Relaxed crystal structures

Cd2P2O7 (P-1), relaxed in r2SCAN:
{"group": "P-1", "cell": {"a": 6.623, "b": 6.655, "c": 6.799, "alpha": 84.23, "beta": 64.85, "gamma": 82.2}, "sites": [["Cd", "2i", 0.1182, 0.1616, 0.2511], ["Cd", "2i", 0.2746, 0.3606, 0.6613], ["P", "2i", 0.2369, 0.6598, 0.2451], ["P", "2i", 0.3616, 0.8649, 0.8096], ["O", "2i", 0.0712, 0.8355, 0.3643], ["O", "2i", 0.1008, 0.5059, 0.2157], ["O", "2i", 0.2108, 0.7432, 0.7653], ["O", "2i", 0.2578, 0.0797, 0.8855], ["O", "2i", 0.3925, 0.568, 0.3492], ["O", "2i", 0.4006, 0.1377, 0.3676], ["O", "2i", 0.4035, 0.7476, 0.0137]]}
